Relaxed structures from a DFT study of interstitial H in amorphous In2O3

They can include metastable forms and reference structures, such as a clean host or a free molecule. Learned potentials proposed many of the starting structures, and made any amorphous part.

A periodic cell (1 H, 72 In and 108 O atoms, charge +1), relaxed in r2SCAN:
181
Lattice="13.4645 0 0 0 13.4645 0 0 0 13.4645" pbc="T T T"
O 8.413 1.669 0.24
O 2.817 1.976 0.211
O 0.588 4.309 0.161
In 7.1 0.017 0.26
In 0.916 0.701 0.328
In 7.752 5.112 0.328
In 10.425 1.037 0.402
In 4.749 3.004 0.547
In 0.02 6.461 0.525
O 11.487 5.75 0.622
In 10.452 7.645 0.645
O 4.227 7.899 0.592
O 5.588 11.943 0.608
In 3.895 13.413 0.567
In 8.926 10.624 0.709
In 6.37 7.823 0.935
In 3.333 6.044 0.955
O 12.505 8.254 0.962
O 2.033 12.484 0.964
O 12.367 0.349 1.056
O 11.379 2.885 1.123
O 9.951 12.505 1.205
O 8.541 6.963 1.295
O 6.054 5.792 1.519
O 13.033 10.95 1.646
O 10.183 9.426 1.824
O 2.042 9.228 1.905
O 3.504 4.16 1.997
O 1.342 5.951 2.128
In 1.38 3.812 2.161
O 8.829 4.38 2.156
O 7.215 0.418 2.335
O 0.95 1.765 2.267
O 6.031 2.994 2.263
In 10.985 4.612 2.267
In 8.135 2.454 2.428
O 4.021 0.787 2.509
In 11.727 12.315 2.456
O 5.903 9.046 2.595
In 5.936 11.136 2.567
In 1.675 11.211 2.579
O 8.027 11.078 2.684
O 9.985 1.352 2.789
In 12.278 1.803 2.807
In 12.516 9.194 2.816
In 3.887 8.825 2.951
O 3.849 10.992 3.092
In 5.218 4.944 3.207
O 3.821 6.691 3.171
In 8.893 13.002 3.235
O 12.767 3.834 3.301
In 8.488 6.298 3.317
In 5.676 1.243 3.682
In 2.395 1.214 3.805
O 10.517 5.965 3.759
O 12.534 0.103 3.909
In 1.871 6.922 3.914
In 9.316 9.756 3.886
O 10.429 11.666 3.992
O 0.035 7.82 4.148
O 1.935 12.682 4.149
O 0.159 10.696 4.22
O 8.188 8.101 4.317
O 5.918 12.468 4.278
O 11.152 8.974 4.396
O 7.382 2.239 4.516
O 1.857 3.103 4.521
O 6.897 5.685 4.47
O 2.679 8.81 4.812
In 3.88 12.12 4.881
O 4.896 3.9 4.976
In 11.628 7.117 5.136
O 4.16 0.821 5.214
In 0.043 3.892 5.309
In 0.114 12.555 5.394
O 8.585 13.179 5.383
O 1.625 5.549 5.484
O 5.635 9.949 5.598
In 6.894 4.042 5.742
In 6.714 8.125 5.714
In 0.648 9.351 5.752
In 6.922 11.641 5.913
In 3.134 4.096 5.968
O 8.646 10.525 5.994
In 10.279 12.078 6.08
O 12.01 2.703 6.178
O 12.458 5.446 6.194
In 8.415 1.53 6.347
O 8.925 3.544 6.401
O 1.206 0.556 6.479
O 4.989 7.309 6.586
In 3.884 9.17 6.618
In 10.74 4.347 6.751
O 10.072 6.526 6.753
O 12.846 7.988 6.804
O 3.433 11.483 6.79
O 11.973 13.113 6.791
O 6.543 2.288 7.141
In 4.788 1.116 7.186
O 0.531 11.056 7.227
In 1.163 6.524 7.297
O 3.61 2.767 7.437
O 1.939 8.515 7.357
In 13.088 1.501 7.565
O 6.882 5.17 7.635
O 7.689 8.353 7.602
O 10.828 10.743 7.555
O 6.195 12.724 7.576
O 2.961 5.418 7.849
O 0.756 3.398 8.013
In 1.958 12.721 7.969
In 8.462 6.532 8.088
In 9.072 9.83 8.116
O 8.965 0.66 8.159
In 11.606 7.089 8.219
In 4.955 6.074 8.27
O 4.596 9.613 8.55
In 12.29 11.773 8.583
O 3.799 0.138 8.765
O 10.962 5.031 8.784
In 4.66 11.628 8.761
In 6.822 3.347 8.93
O 0.015 6.383 9.035
In 1.222 9.622 9.008
In 2.725 3.626 9.084
O 0.26 13.407 9.082
O 10.292 8.346 9.231
O 12.028 2.197 9.342
In 7.405 13.194 9.384
In 12.925 4.234 9.462
O 2.412 11.287 9.533
O 8.54 11.3 9.549
O 5.118 4.316 9.608
In 10.107 1.446 9.758
O 12.814 10.046 9.836
O 8.732 3.202 9.906
O 6.383 1.615 10.109
O 8.341 6.284 10.119
O 11.198 12.919 10.095
O 4.775 6.814 10.198
O 2.257 8.324 10.276
In 4.381 8.784 10.424
O 5.742 12.296 10.516
O 1.401 4.625 10.601
O 3.151 2.413 10.679
In 9.822 4.917 10.696
In 4.539 0.859 10.846
O 6.444 9.281 10.786
In 12.824 0.672 10.888
In 1.227 6.694 10.902
O 8.668 0.49 11.022
In 11.384 8.914 10.957
O 11.879 4.756 11.25
In 9.631 12.014 11.187
In 5.338 5.282 11.509
H 12.218 6.412 11.508
In 7.87 7.957 11.458
O 12.702 7.274 11.628
In 2.174 11.588 11.592
In 7.855 2.473 11.809
O 11.09 1.676 11.942
O 3.925 10.13 12.042
O 3.325 13.154 12.022
O 9.875 7.96 12.112
O 0.341 2.042 12.175
In 2.081 3.358 12.228
O 10.932 10.637 12.239
In 6.09 10.818 12.172
O 0.277 12.689 12.159
O 1.056 10.025 12.396
O 9.107 4.187 12.491
O 6.72 6.593 12.528
O 6.373 3.762 12.655
O 8.04 11.876 12.669
In 12.224 3.436 12.783
O 3.764 4.687 12.79
O 5.471 1.141 13.019
O 1.809 6.968 12.959
In 12.842 11.006 13.039
In 2.566 8.957 13.323
O 7.375 9.373 13.361

A periodic cell (1 H, 72 In and 108 O atoms, charge +1), relaxed in HSE06:
181
Lattice="13.4645 0 0 0 13.4645 0 0 0 13.4645" pbc="T T T"
O 8.402 1.656 0.228
O 2.814 1.989 0.208
O 0.577 4.298 0.152
In 7.085 0.02 0.264
In 0.908 0.705 0.322
In 7.751 5.117 0.323
In 10.409 1.038 0.412
In 4.751 3.018 0.54
O 4.223 7.828 0.462
O 11.472 5.773 0.624
In 13.46 6.454 0.556
O 5.578 11.958 0.621
In 3.892 13.437 0.562
In 10.439 7.665 0.653
In 8.861 10.629 0.743
In 3.308 6.039 0.945
In 6.324 7.814 0.913
O 12.488 8.242 1.006
O 2.036 12.518 0.983
O 12.358 0.347 1.052
O 11.376 2.884 1.104
O 9.938 12.502 1.215
O 8.534 6.959 1.289
O 6.051 5.794 1.509
O 13.027 10.955 1.653
O 10.133 9.435 1.814
O 2.095 9.267 1.889
O 3.493 4.169 1.986
In 1.374 3.801 2.119
O 8.826 4.363 2.13
O 1.315 5.924 2.143
In 10.966 4.609 2.24
O 7.22 0.423 2.333
O 0.945 1.773 2.256
O 6.013 2.987 2.265
In 8.118 2.457 2.435
In 11.71 12.311 2.443
O 4.021 0.788 2.511
O 5.828 9.062 2.541
In 5.905 11.14 2.571
In 1.688 11.234 2.58
O 7.996 11.083 2.711
O 9.97 1.351 2.773
In 12.27 1.79 2.782
In 12.546 9.199 2.833
In 3.857 8.84 3.018
O 3.79 6.706 3.135
In 5.221 4.945 3.193
O 3.834 11 3.153
In 8.889 13.003 3.231
O 12.737 3.806 3.279
In 8.486 6.312 3.301
In 5.678 1.225 3.671
O 10.511 5.993 3.705
In 2.398 1.227 3.776
O 12.527 0.093 3.886
In 1.864 6.882 3.928
In 9.313 9.746 3.879
O 10.416 11.657 3.981
O 0.057 7.825 4.144
O 1.932 12.713 4.147
O 0.198 10.69 4.231
O 8.152 8.11 4.319
O 5.906 12.469 4.284
O 6.933 5.603 4.404
O 11.15 8.955 4.367
O 7.359 2.225 4.518
O 1.842 3.088 4.532
O 2.688 8.764 4.855
In 3.868 12.155 4.903
O 4.883 3.98 4.998
In 11.634 7.104 5.107
O 4.169 0.84 5.215
In 0.019 3.881 5.264
In 0.114 12.566 5.384
O 8.602 13.188 5.38
O 1.614 5.535 5.513
O 5.639 9.977 5.641
In 6.896 4.037 5.735
In 6.758 8.217 5.787
In 0.659 9.344 5.768
In 6.928 11.67 5.913
In 3.119 4.074 5.971
O 8.63 10.532 5.999
O 12.405 5.412 6.107
In 10.284 12.071 6.059
O 12.045 2.7 6.211
In 8.397 1.526 6.351
O 8.937 3.521 6.372
O 1.196 0.533 6.504
O 5.052 7.35 6.639
In 3.898 9.174 6.647
In 10.74 4.325 6.753
O 10.081 6.517 6.768
O 12.873 7.94 6.779
O 3.437 11.492 6.795
O 11.975 13.096 6.769
O 6.533 2.295 7.142
In 4.779 1.127 7.189
O 0.537 11.047 7.221
In 1.21 6.538 7.319
O 3.605 2.77 7.446
O 1.949 8.526 7.384
O 10.825 10.763 7.543
In 13.097 1.49 7.584
O 6.91 5.164 7.632
O 7.746 8.365 7.641
O 6.2 12.729 7.58
O 2.984 5.41 7.852
In 1.951 12.706 7.975
O 0.76 3.359 8.082
In 8.477 6.524 8.088
In 9.107 9.844 8.14
O 8.933 0.677 8.167
In 11.624 7.072 8.203
In 4.978 6.056 8.274
O 4.571 9.64 8.579
In 12.299 11.765 8.569
O 3.8 0.138 8.758
O 10.987 5.008 8.772
In 4.667 11.645 8.76
In 6.831 3.329 8.931
O 0.026 6.359 9.015
In 1.244 9.624 9.036
In 2.703 3.619 9.083
O 0.25 13.394 9.082
O 10.36 8.364 9.214
O 12.014 2.176 9.352
In 7.409 13.188 9.397
In 12.922 4.22 9.473
O 2.402 11.299 9.545
O 5.172 4.329 9.619
O 8.559 11.302 9.563
In 10.104 1.422 9.752
O 12.834 10.048 9.816
O 8.73 3.186 9.907
O 6.386 1.608 10.123
O 8.425 6.314 10.115
O 11.195 12.912 10.082
O 4.796 6.813 10.188
O 2.257 8.307 10.298
In 4.397 8.772 10.431
O 5.749 12.289 10.51
O 1.403 4.635 10.614
O 3.171 2.432 10.675
In 9.829 4.884 10.682
In 4.541 0.868 10.844
O 6.454 9.266 10.808
In 12.814 0.653 10.887
In 1.207 6.692 10.917
In 11.394 8.937 10.948
O 8.677 0.482 11.018
In 9.641 12.017 11.198
O 11.869 4.723 11.251
In 5.334 5.288 11.516
H 12.195 6.427 11.496
In 7.882 7.952 11.466
O 12.68 7.281 11.591
In 2.198 11.595 11.596
In 7.853 2.48 11.813
O 11.1 1.642 11.96
O 3.936 10.126 12.031
O 3.347 13.154 12.02
O 9.864 8.056 12.137
O 0.351 2.029 12.161
In 2.085 3.355 12.218
O 10.998 10.673 12.197
In 6.088 10.812 12.174
O 0.296 12.7 12.164
O 1.086 10.056 12.424
O 9.08 4.192 12.468
O 6.738 6.582 12.513
O 6.367 3.765 12.658
O 8.036 11.878 12.681
In 12.236 3.398 12.767
O 3.759 4.686 12.783
O 5.464 1.148 13.032
O 1.753 6.972 12.979
In 12.867 11.028 13.045
In 2.578 8.946 13.314
O 7.326 9.386 13.389

A periodic cell (72 In and 108 O atoms), relaxed in r2SCAN:
180
Lattice="13.4645 0 0 0 13.4645 0 0 0 13.4645" pbc="T T T"
O 0.575 4.315 0.113
O 8.412 1.669 0.242
O 2.824 1.973 0.191
In 7.099 0.016 0.255
In 0.911 0.689 0.326
In 7.752 5.117 0.33
In 13.413 6.532 0.322
In 10.419 1.025 0.413
In 4.737 3.014 0.539
O 11.453 5.78 0.639
In 10.431 7.66 0.648
O 4.233 7.903 0.632
O 5.584 11.948 0.614
In 3.898 13.425 0.558
In 8.911 10.623 0.711
In 3.286 6.047 0.936
In 6.369 7.817 0.954
O 12.475 8.308 0.959
O 2.043 12.494 0.969
O 12.365 0.359 1.073
O 11.373 2.888 1.126
O 9.945 12.501 1.216
O 8.52 6.971 1.315
O 6.055 5.781 1.524
O 13.041 10.963 1.648
O 10.153 9.432 1.84
O 2.041 9.234 1.897
O 3.464 4.165 1.99
In 1.319 3.86 2.121
O 1.272 5.992 2.057
O 0.946 1.795 2.248
O 8.829 4.379 2.159
O 7.213 0.423 2.332
O 6.014 2.993 2.26
In 10.991 4.628 2.265
In 8.128 2.457 2.423
O 4.02 0.785 2.507
In 11.729 12.315 2.459
O 5.902 9.036 2.626
In 5.927 11.128 2.572
In 1.676 11.213 2.575
O 8.016 11.084 2.695
O 9.979 1.352 2.792
In 12.275 1.808 2.808
In 12.517 9.197 2.82
In 3.879 8.811 2.947
O 3.845 10.987 3.1
In 5.191 4.944 3.198
O 3.79 6.675 3.163
In 8.888 13.004 3.237
O 12.764 3.837 3.305
In 8.479 6.29 3.326
In 5.672 1.246 3.68
In 2.388 1.235 3.777
O 10.504 5.954 3.78
O 12.538 0.108 3.912
In 1.83 6.91 3.866
In 9.309 9.759 3.89
O 10.426 11.671 3.995
O 1.932 12.701 4.137
O 0.023 7.829 4.157
O 0.165 10.698 4.215
O 8.2 8.093 4.338
O 5.914 12.473 4.279
O 11.149 8.984 4.399
O 7.379 2.239 4.513
O 1.847 3.095 4.54
O 6.88 5.679 4.463
O 2.674 8.798 4.803
In 3.872 12.139 4.874
O 4.888 3.895 4.97
In 11.615 7.125 5.142
O 4.158 0.833 5.213
In 0.042 3.883 5.322
In 0.117 12.553 5.395
O 8.582 13.181 5.386
O 1.619 5.555 5.467
O 5.644 9.953 5.605
In 6.888 4.041 5.737
In 6.729 8.139 5.736
In 0.65 9.351 5.75
In 6.921 11.648 5.917
In 3.127 4.1 5.963
O 8.64 10.523 6.001
In 10.274 12.072 6.086
O 11.998 2.695 6.175
O 12.45 5.443 6.175
In 8.417 1.536 6.348
O 8.924 3.549 6.384
O 1.204 0.555 6.484
O 4.999 7.314 6.581
In 3.884 9.171 6.604
In 10.739 4.353 6.746
O 10.072 6.541 6.753
O 12.844 7.989 6.802
O 3.44 11.488 6.781
O 11.97 13.104 6.792
O 6.545 2.296 7.141
In 4.787 1.125 7.187
O 0.54 11.064 7.201
In 1.166 6.533 7.281
O 1.942 8.524 7.349
O 3.611 2.775 7.438
O 10.836 10.723 7.54
In 13.08 1.488 7.563
O 6.893 5.168 7.634
O 7.702 8.345 7.626
O 6.197 12.734 7.577
O 2.969 5.427 7.829
O 0.749 3.398 7.992
In 1.96 12.712 7.964
In 8.48 6.521 8.106
In 9.094 9.815 8.139
O 8.965 0.665 8.158
In 11.608 7.093 8.231
In 4.967 6.07 8.258
O 4.609 9.617 8.534
In 12.3 11.744 8.579
O 3.8 0.138 8.761
O 10.956 5.035 8.771
In 4.664 11.63 8.76
In 6.834 3.352 8.936
O 0.009 6.368 9.003
In 1.239 9.605 9.026
In 2.719 3.642 9.08
O 0.267 13.381 9.084
O 12.034 2.162 9.332
O 10.312 8.343 9.265
In 7.413 13.193 9.389
In 12.925 4.223 9.458
O 2.428 11.281 9.53
O 8.544 11.303 9.541
O 5.114 4.311 9.601
In 10.112 1.438 9.766
O 12.833 10.038 9.819
O 8.744 3.204 9.914
O 6.389 1.616 10.105
O 8.354 6.264 10.133
O 11.196 12.897 10.077
O 4.896 6.832 10.176
O 2.297 8.274 10.234
In 4.394 8.778 10.406
O 5.743 12.3 10.514
O 1.411 4.637 10.58
O 3.147 2.41 10.665
In 9.865 4.93 10.724
In 4.543 0.865 10.84
O 6.458 9.294 10.778
In 12.823 0.633 10.888
In 1.123 6.727 10.897
O 8.673 0.478 11.022
In 11.466 8.804 11.016
O 11.868 4.601 11.216
In 9.648 11.986 11.184
In 7.86 7.949 11.448
In 5.343 5.28 11.504
In 2.174 11.595 11.587
O 12.807 7.386 11.742
In 7.867 2.48 11.809
O 11.094 1.611 11.953
O 3.941 10.122 12.03
O 3.334 13.151 12.012
O 9.834 7.975 12.134
O 0.356 2.004 12.165
In 2.073 3.363 12.209
O 10.937 10.608 12.236
In 6.086 10.815 12.176
O 0.265 12.655 12.175
O 1.094 10.025 12.393
O 9.104 4.187 12.502
O 6.714 6.597 12.539
O 6.375 3.761 12.649
O 8.043 11.875 12.666
In 12.235 3.384 12.778
O 3.772 4.677 12.784
O 1.87 6.959 12.94
O 5.474 1.143 13.011
In 12.844 10.931 13.037
In 2.587 8.946 13.314
O 7.339 9.389 13.386

A periodic cell (72 In and 108 O atoms), relaxed in HSE06:
180
Lattice="13.4645 0 0 0 13.4645 0 0 0 13.4645" pbc="T T T"
O 0.563 4.307 0.094
O 8.403 1.655 0.228
O 2.825 1.983 0.181
In 7.086 0.019 0.26
In 0.906 0.696 0.318
In 7.743 5.12 0.329
In 13.383 6.541 0.327
In 10.405 1.025 0.423
In 4.736 3.027 0.534
O 11.433 5.805 0.639
O 4.224 7.854 0.552
O 5.576 11.961 0.629
In 3.896 13.445 0.554
In 10.411 7.679 0.656
In 8.842 10.631 0.747
In 3.262 6.044 0.927
In 6.329 7.81 0.94
O 12.452 8.298 0.998
O 2.045 12.531 0.99
O 12.359 0.356 1.068
O 11.374 2.887 1.107
O 9.934 12.499 1.226
O 8.505 6.967 1.311
O 6.041 5.78 1.509
O 13.034 10.967 1.653
O 10.095 9.439 1.828
O 2.081 9.275 1.882
O 3.447 4.173 1.978
In 1.304 3.86 2.072
O 8.828 4.363 2.132
O 1.246 5.974 2.065
O 0.942 1.81 2.233
In 10.974 4.626 2.236
O 7.22 0.43 2.331
O 5.998 2.986 2.26
In 8.113 2.462 2.431
In 11.714 12.312 2.448
O 4.019 0.792 2.507
O 5.837 9.05 2.589
In 5.897 11.129 2.577
In 1.688 11.236 2.576
O 7.986 11.092 2.724
O 9.966 1.353 2.777
In 12.27 1.795 2.783
In 12.552 9.2 2.833
In 3.848 8.819 2.992
O 3.762 6.684 3.137
In 5.191 4.944 3.186
O 3.83 10.993 3.154
In 8.886 13.006 3.234
O 12.738 3.812 3.281
In 8.481 6.304 3.315
In 2.389 1.249 3.745
In 5.674 1.229 3.669
O 10.5 5.977 3.731
O 12.533 0.099 3.889
In 1.823 6.868 3.878
In 9.306 9.748 3.884
O 10.415 11.663 3.985
O 1.929 12.732 4.134
O 0.046 7.834 4.155
O 0.201 10.692 4.221
O 8.167 8.099 4.346
O 5.902 12.473 4.283
O 6.917 5.591 4.394
O 11.147 8.961 4.364
O 7.357 2.225 4.516
O 1.831 3.071 4.567
O 2.685 8.758 4.84
In 3.86 12.171 4.891
O 4.874 3.97 4.991
In 11.622 7.111 5.115
O 4.169 0.849 5.213
In 0.018 3.874 5.275
In 0.117 12.562 5.386
O 8.6 13.191 5.384
O 1.609 5.54 5.493
In 6.888 4.036 5.73
O 5.649 9.985 5.652
In 6.776 8.236 5.81
In 0.665 9.344 5.759
In 6.928 11.677 5.915
In 3.112 4.076 5.968
O 8.625 10.529 6.002
O 12.404 5.412 6.097
In 10.279 12.064 6.064
O 12.032 2.694 6.206
In 8.399 1.531 6.353
O 8.937 3.526 6.363
O 1.192 0.532 6.508
O 5.065 7.354 6.636
In 3.897 9.173 6.627
In 10.741 4.331 6.75
O 10.082 6.531 6.767
O 12.869 7.945 6.777
O 3.442 11.499 6.784
O 11.968 13.089 6.771
O 6.534 2.3 7.142
In 4.777 1.134 7.188
O 0.543 11.061 7.181
In 1.209 6.544 7.3
O 1.952 8.533 7.371
O 3.61 2.78 7.451
O 10.834 10.742 7.529
In 13.086 1.477 7.58
O 6.918 5.161 7.629
O 6.203 12.737 7.581
O 7.763 8.358 7.667
O 2.99 5.418 7.831
In 1.953 12.698 7.966
O 0.753 3.358 8.064
In 8.491 6.509 8.1
O 8.931 0.68 8.167
In 11.627 7.078 8.216
In 9.132 9.826 8.171
In 4.986 6.051 8.264
O 4.583 9.641 8.559
In 12.309 11.737 8.566
O 3.801 0.137 8.754
O 10.981 5.014 8.759
In 4.671 11.646 8.755
In 6.842 3.331 8.936
O 0.02 6.351 8.988
In 1.262 9.604 9.048
In 2.693 3.634 9.078
O 0.259 13.368 9.083
O 12.016 2.138 9.338
O 10.385 8.361 9.256
In 7.415 13.183 9.404
In 12.922 4.212 9.469
O 2.418 11.292 9.536
O 5.171 4.324 9.612
O 8.563 11.301 9.56
In 10.107 1.412 9.759
O 12.857 10.04 9.794
O 8.739 3.187 9.916
O 6.39 1.607 10.121
O 8.432 6.294 10.124
O 11.195 12.888 10.066
O 4.888 6.825 10.171
O 2.295 8.266 10.256
In 4.407 8.767 10.41
O 5.751 12.287 10.506
O 1.413 4.649 10.591
O 3.169 2.431 10.662
In 9.866 4.894 10.71
In 4.542 0.874 10.839
O 6.466 9.274 10.802
In 12.815 0.616 10.883
In 1.112 6.727 10.907
O 8.682 0.467 11.018
In 11.484 8.824 11.017
O 11.852 4.56 11.214
In 9.661 11.987 11.197
In 5.338 5.285 11.511
In 7.873 7.939 11.452
In 2.197 11.599 11.585
O 12.8 7.392 11.736
In 7.859 2.484 11.815
O 11.106 1.576 11.971
O 3.951 10.114 12.019
O 3.361 13.144 12.011
O 0.367 1.993 12.149
In 2.078 3.363 12.199
O 9.82 8.076 12.159
O 11.01 10.643 12.189
In 6.083 10.807 12.177
O 0.29 12.671 12.174
O 1.121 10.059 12.423
O 9.069 4.195 12.479
O 6.728 6.588 12.524
O 6.365 3.762 12.654
O 8.04 11.876 12.679
In 12.247 3.344 12.762
O 3.767 4.68 12.778
O 5.47 1.147 13.024
O 1.829 6.965 12.96
In 12.871 10.968 13.042
In 2.595 8.939 13.307
O 7.284 9.408 13.42

A periodic cell (1 H, 72 In and 108 O atoms, charge +1), relaxed in r2SCAN:
181
Lattice="13.4645 0 0 0 13.4645 0 0 0 13.4645" pbc="T T T"
O 2.91 1.938 0.149
O 0.59 4.292 0.111
O 8.411 1.705 0.202
In 0.921 0.65 0.319
In 13.394 6.503 0.326
In 7.157 13.427 0.326
In 10.403 1.032 0.409
In 7.673 5.151 0.414
In 3.929 13.426 0.547
In 4.756 3.016 0.552
O 5.586 11.966 0.632
O 11.384 5.769 0.663
In 10.392 7.687 0.687
O 4.202 7.921 0.675
In 8.885 10.616 0.718
In 3.301 6.032 0.94
O 12.355 0.343 1.047
In 6.339 7.842 0.981
O 12.449 8.253 1
O 2.071 12.487 0.967
O 11.38 2.897 1.103
O 9.902 12.519 1.214
O 8.476 7.002 1.386
O 5.946 5.792 1.507
O 13.036 10.951 1.638
O 10.146 9.461 1.842
O 1.999 9.224 1.913
O 3.452 4.151 1.99
In 1.316 3.859 2.145
O 1.247 5.98 2.062
O 0.961 1.784 2.207
O 6.034 3.01 2.246
O 8.827 4.39 2.165
In 11.003 4.598 2.317
O 7.233 0.445 2.358
In 8.138 2.465 2.428
In 11.707 12.296 2.431
O 4.055 0.811 2.48
In 5.912 11.105 2.588
In 1.672 11.212 2.572
O 5.885 9.018 2.679
O 8.001 11.093 2.706
O 9.986 1.363 2.782
In 12.287 1.785 2.784
In 12.55 9.187 2.834
In 3.849 8.798 2.953
O 3.831 10.975 3.101
In 5.169 4.945 3.218
O 3.766 6.657 3.178
O 12.768 3.806 3.316
In 8.896 13.01 3.263
In 8.502 6.288 3.383
In 2.403 1.227 3.747
In 5.679 1.253 3.698
O 12.533 0.084 3.881
O 10.504 5.882 3.858
In 1.813 6.888 3.876
In 9.3 9.752 3.888
O 10.424 11.66 3.986
O 1.931 12.703 4.125
O 0.02 7.816 4.187
O 0.166 10.687 4.221
O 5.905 12.47 4.275
O 8.209 8.085 4.378
O 11.137 8.955 4.372
O 7.393 2.241 4.516
O 1.842 3.079 4.518
O 6.868 5.662 4.458
O 2.659 8.783 4.81
In 3.864 12.124 4.878
O 4.886 3.854 4.962
O 4.151 0.823 5.203
In 11.617 7.122 5.166
In 0.044 3.852 5.345
In 0.107 12.548 5.378
O 8.594 13.179 5.41
O 1.615 5.526 5.472
O 5.625 9.949 5.616
In 6.88 4.031 5.741
In 6.704 8.135 5.735
In 0.646 9.34 5.766
In 6.918 11.631 5.899
In 3.124 4.081 5.954
O 8.639 10.514 5.992
In 10.28 12.035 6.076
O 11.974 2.679 6.168
O 12.465 5.432 6.197
In 8.424 1.533 6.365
O 8.905 3.551 6.441
O 1.175 0.539 6.485
O 4.986 7.283 6.572
In 3.864 9.134 6.602
In 10.733 4.354 6.721
O 10.072 6.536 6.769
O 12.826 7.984 6.822
O 3.414 11.46 6.775
O 11.957 13.077 6.785
O 6.54 2.294 7.139
In 4.785 1.12 7.178
O 0.526 11.039 7.214
In 1.14 6.504 7.284
O 3.601 2.762 7.434
O 1.926 8.491 7.359
O 10.839 10.683 7.531
In 13.035 1.458 7.562
O 6.883 5.158 7.636
O 7.683 8.338 7.624
O 6.182 12.716 7.551
O 2.954 5.404 7.835
O 0.719 3.375 7.98
In 1.933 12.682 7.951
In 8.461 6.519 8.102
In 9.095 9.782 8.127
O 8.936 0.738 8.217
In 4.949 6.049 8.261
In 11.598 7.082 8.251
O 4.591 9.577 8.528
In 12.282 11.714 8.585
O 3.776 0.107 8.725
In 4.647 11.591 8.719
O 10.928 4.999 8.77
In 6.851 3.352 8.932
O 13.453 6.336 9.017
In 1.228 9.582 9.033
In 2.678 3.619 9.061
O 0.246 13.353 9.075
O 12.005 2.135 9.341
O 10.29 8.313 9.291
In 7.406 13.129 9.34
In 12.904 4.193 9.46
O 2.42 11.263 9.531
O 8.545 11.271 9.517
O 5.138 4.294 9.623
O 12.817 10.007 9.831
In 10.082 1.442 9.864
O 6.313 1.558 10.008
O 8.324 6.236 10.131
O 11.175 12.875 10.089
O 8.64 3.181 10.168
O 4.883 6.822 10.171
O 2.281 8.257 10.251
In 4.381 8.764 10.411
O 5.725 12.259 10.473
O 3.124 2.378 10.633
O 1.396 4.606 10.589
In 4.471 0.798 10.748
In 9.846 4.903 10.669
O 6.45 9.278 10.786
In 12.825 0.596 10.875
In 1.115 6.701 10.903
O 8.608 0.405 11.018
In 11.46 8.782 11.038
O 11.833 4.528 11.223
In 9.634 11.938 11.176
In 5.373 5.293 11.496
In 7.854 7.935 11.452
In 2.19 11.557 11.592
In 7.484 2.164 11.778
O 12.787 7.337 11.76
O 11.103 1.58 11.948
O 3.929 10.1 12.043
O 3.378 13.103 12.023
O 0.403 1.957 12.152
In 2.111 3.345 12.204
O 9.809 8.018 12.173
O 10.939 10.599 12.243
In 6.066 10.811 12.166
O 0.289 12.639 12.164
O 1.078 10.004 12.394
O 6.495 3.811 12.641
O 6.694 6.618 12.566
O 9.384 4.726 12.712
O 8.034 11.847 12.662
In 12.311 3.307 12.76
O 3.821 4.645 12.784
O 5.633 1.169 12.906
O 1.868 6.926 12.949
In 12.841 10.939 13.025
H 10.175 5.086 13.193
In 2.555 8.923 13.329
O 7.293 9.406 13.414
